Relaxed structures: NbMn

In NbMn, a fraction x of the Mn atoms was replaced by Fe. Every composition used one cell of 16 atoms with 8 of these sites, and the atoms and the lattice relaxed.

NbMn (Pm-3m), relaxed in PBEsol:
{"group": "Pm-3m", "cell": {"a": 3.027}, "sites": [["Mn", "1b", 0.5, 0.5, 0.5], ["Nb", "1a", 0, 0, 0]]}

Nb8Mn5Fe3 (Pm-3m), spin-polarized, relaxed in PBEsol:
{"group": "Pm-3m", "cell": {"a": 6.055}, "sites": [["Fe", "3d", 0, 0, 0.5], ["Mn", "1a", 0, 0, 0], ["Mn", "1b", 0.5, 0.5, 0.5], ["Mn", "3c", 0, 0.5, 0.5], ["Nb", "8g", 0.2502, 0.2502, 0.2502]]}

Nb8Mn3Fe5 (Pm-3m), spin-polarized, relaxed in PBEsol:
{"group": "Pm-3m", "cell": {"a": 6.058}, "sites": [["Fe", "1a", 0, 0, 0], ["Fe", "1b", 0.5, 0.5, 0.5], ["Fe", "3c", 0, 0.5, 0.5], ["Mn", "3d", 0, 0, 0.5], ["Nb", "8g", 0.2498, 0.2498, 0.2498]]}

Nb4MnFe3 (Im-3m), spin-polarized, relaxed in r2SCAN:
{"group": "Im-3m", "cell": {"a": 6.143}, "sites": [["Fe", "6b", 0, 0, 0.5], ["Mn", "2a", 0, 0, 0], ["Nb", "8c", 0.25, 0.25, 0.25]]}

Nb4MnFe3 (Im-3m), spin-polarized, relaxed in PBEsol:
{"group": "Im-3m", "cell": {"a": 6.059}, "sites": [["Fe", "6b", 0, 0, 0.5], ["Mn", "2a", 0, 0, 0], ["Nb", "8c", 0.25, 0.25, 0.25]]}

NbFe (Pm-3m), spin-polarized, relaxed in r2SCAN:
{"group": "Pm-3m", "cell": {"a": 3.081}, "sites": [["Fe", "1b", 0.5, 0.5, 0.5], ["Nb", "1a", 0, 0, 0]]}

NbFe (Pm-3m), spin-polarized, relaxed in PBEsol:
{"group": "Pm-3m", "cell": {"a": 3.031}, "sites": [["Fe", "1b", 0.5, 0.5, 0.5], ["Nb", "1a", 0, 0, 0]]}
